Relaxed structures from a DFT study of these cases:
- the reaction O-H* + Hf(NMe2)4 → O-Hf(NMe2)3* + HNMe2 (Hf(NMe2)4 = tetrakis(dimethylamido)hafnium) at a full inhibitor layer of (dimethylamino)trimethylsilane (bound by SiMe3(NMe2) + H* → SiC3H9* + C2H7N; 3.9 per nm²) on amorphous Ta2O5 with 4.7 OH per nm²
- the reaction O-[C3H9Si]* + Hf(NMe2)4 → O-Hf(NMe2)3* + [C3H9Si]NMe2 (Hf(NMe2)4 = tetrakis(dimethylamido)hafnium) at a full inhibitor layer of (dimethylamino)trimethylsilane (bound by SiMe3(NMe2) + H* → SiC3H9* + C2H7N; 3.9 per nm²) on amorphous Ta2O5 with 4.7 OH per nm²
- tetrakis(dimethylamido)hafnium adsorbed on a full inhibitor layer of (dimethylamino)trimethylsilane (bound by SiMe3(NMe2) + H* → SiC3H9* + C2H7N; 3.9 per nm²), less one molecule per cell, on amorphous Ta2O5 with 4.7 OH per nm²
- tetrakis(dimethylamido)hafnium adsorbed on a full inhibitor layer of (dimethylamino)trimethylsilane (bound by SiMe3(NMe2) + H* → SiC3H9* + C2H7N; 3.9 per nm²) on amorphous Ta2O5 with 4.7 OH per nm²
- the reaction O-[C3H9Si]* + Hf(NMe2)4 → O-Hf(NMe2)3* + [C3H9Si]NMe2 (Hf(NMe2)4 = tetrakis(dimethylamido)hafnium) at a full inhibitor layer of (dimethylamino)trimethylsilane (bound by SiMe3(NMe2) + H* → SiC3H9* + C2H7N; 3.9 per nm²), less one molecule per cell, on amorphous Ta2O5 with 4.7 OH per nm²
- the reaction O-H* + Hf(NMe2)4 → O-Hf(NMe2)3* + HNMe2 (Hf(NMe2)4 = tetrakis(dimethylamido)hafnium) at a full inhibitor layer of (dimethylamino)trimethylsilane (bound by SiMe3(NMe2) + H* → SiC3H9* + C2H7N; 3.9 per nm²), less one molecule per cell, on amorphous Ta2O5 with 4.7 OH per nm²

They can include metastable forms and reference structures, such as a clean host or a free molecule. Learned potentials proposed many of the starting structures, and made any amorphous part.

A slab (C15H53HfN3O66Si3Ta24), relaxed in r2SCAN+rVV10 with the first 49 atoms held:
165
Lattice="11.1278 0 0 -0.443 11.4116 0 0 0 32.5" pbc="T T F"
H 3.724 9.519 6
H 2.882 7.387 6.176
O 2.842 9.295 6.318
O 2.924 6.495 6.567
H 0.595 9.244 6.573
H 1.854 0.684 7.546
O 0.745 9.534 7.479
H 6.773 5.905 7.679
O 9.882 7.999 7.74
O 7.698 6.181 7.752
O 4.599 10.291 7.785
O 2.536 0.328 8.125
O 4.84 5.154 8.054
Ta 2.679 9.712 8.248
Ta 3.183 6.081 8.387
O 7.596 0.341 8.471
O 9.711 10.951 8.577
H 5.228 4.593 8.747
O 1.61 5.16 8.701
O 10.525 2.332 8.774
O 10.202 5.142 8.752
Ta 9.133 6.652 8.841
O 3.209 7.957 8.753
Ta 5.841 0.005 9.033
O 1.934 2.64 8.963
Ta 10.502 9.309 9.037
O 4.866 1.625 9.154
Ta 9.224 1.087 9.33
Ta 0.371 3.85 9.551
O 7.918 2.576 9.663
O 1.227 9.525 9.707
Ta 3.028 1.444 9.814
O 8.508 8.423 9.819
O 3.427 10.754 9.916
O -0.254 7.551 10.129
O 3.652 5.793 10.381
O 8.093 5.995 10.474
O 5.946 4.169 10.618
O 5.814 10.594 10.649
Ta 7.89 4.029 10.814
O 9.86 3.814 10.904
O 9.649 0.663 11.041
O 5.704 8.032 10.97
O 10.435 9.963 11.014
O 1.763 1.004 11.234
O 3.557 2.826 11.165
O 1.224 3.877 11.188
Ta 7.494 7.897 11.373
O 2.809 8.551 11.393
Ta 4.317 4.603 11.551
Ta 0.808 8.428 11.559
Ta 4.365 9.524 11.568
Ta -0.215 11.402 12.217
O 7.675 9.414 12.449
O 1.298 6.817 12.491
O 3.786 11.209 12.494
O -0.061 2.031 12.585
O 7.992 3.507 12.593
Ta 1.926 2.743 12.718
O 10.222 8.07 12.718
O 1.003 9.986 12.718
O 2.901 4.653 12.94
O 5.376 5.471 12.906
Ta 10.001 3.587 13.019
O 9.915 5.424 13.014
O 7.677 6.836 13.027
O 4.813 8.983 13.308
O 9.69 11.024 13.64
O 3.566 2.334 13.669
O 1.644 0.886 13.764
O 0.761 3.951 13.817
O 7.284 0.193 14.067
Ta 3.513 0.421 14.056
Ta 1.757 5.844 14.098
Ta 9.632 7.03 14.099
Ta 8.119 10.191 14.151
Ta 6.481 5.905 14.347
O 2.927 7.319 14.592
O 9.407 3.198 14.827
O 0.129 6.603 14.955
O 8.681 8.515 14.963
O 3.001 10.134 15
Ta 4.147 8.614 15.115
O 8.326 5.711 15.209
O 6.303 4.28 15.342
O 5.577 7.127 15.313
O 4.942 0.834 15.356
O 6.11 9.656 15.463
O 2.409 5.021 15.69
H 0.188 11.309 15.732
H -0.073 9.57 15.815
Ta 6.678 0.433 15.9
Ta 8.058 3.842 15.989
O 8.247 11.021 16.055
H 1.761 2.079 16.249
H 6.492 9.134 16.182
O 7.365 2.094 16.407
C -0.082 10.491 16.402
H 3.486 2.188 16.683
C 2.474 2.464 16.986
H -0.095 4.126 17.046
O 4.057 8.663 17.061
Si 2.294 4.306 17.154
H 0.697 10.406 17.159
Si 9.422 10.835 17.223
H 1.166 7.946 17.411
H 10.281 1.842 17.504
H 2.677 11.27 17.486
O 8.488 4.232 17.738
C 0.565 4.646 17.747
H 0.293 5.701 17.713
H 8.807 8.522 17.731
O 5.898 11.149 17.67
H 4.628 4.613 17.791
H 5.492 10.285 17.795
H 2.26 1.973 17.939
C 9.991 1.023 18.168
C 3.682 4.97 18.21
H 3.717 6.06 18.19
C 8.885 9.436 18.326
C 1.588 8.037 18.415
Si 3.172 9.02 18.414
C 2.836 10.854 18.48
H 9.04 1.273 18.65
H 0.346 4.261 18.744
H 1.751 7.03 18.8
H 7.909 9.644 18.772
H 10.766 0.934 18.935
H 3.675 11.392 18.925
H 5.805 1.494 19.046
H 5.841 3.26 19.124
H 8.354 6.686 19.083
H 6.633 7.067 19.052
H 0.837 8.514 19.051
H 9.595 9.249 19.136
H 1.947 11.065 19.082
H 3.617 4.636 19.249
C 5.982 2.343 19.712
C 7.456 6.748 19.708
Hf 8.337 3.944 19.751
C 4.183 8.601 19.929
H 5.153 9.106 19.924
H 4.362 7.531 20.031
N 7.321 2.3 20.291
N 7.188 5.474 20.341
H 7.47 0.2 20.387
H 7.627 7.545 20.446
H 5.208 2.35 20.494
H 0.805 3.129 20.633
H 5.112 5.678 20.7
H 10.511 2.086 20.756
N 10.072 4.143 20.786
H 0.475 5.602 20.799
H 3.65 8.938 20.823
C 7.558 1.085 21.033
H 9.963 6.227 21.041
C 10.94 3.028 21.103
C 6.052 5.489 21.233
C 10.628 5.391 21.267
H 8.556 1.091 21.474
H 5.962 4.53 21.745
H 6.832 0.97 21.85
H 6.161 6.273 21.996
H -0.029 2.943 22.187
H 10.785 5.369 22.355
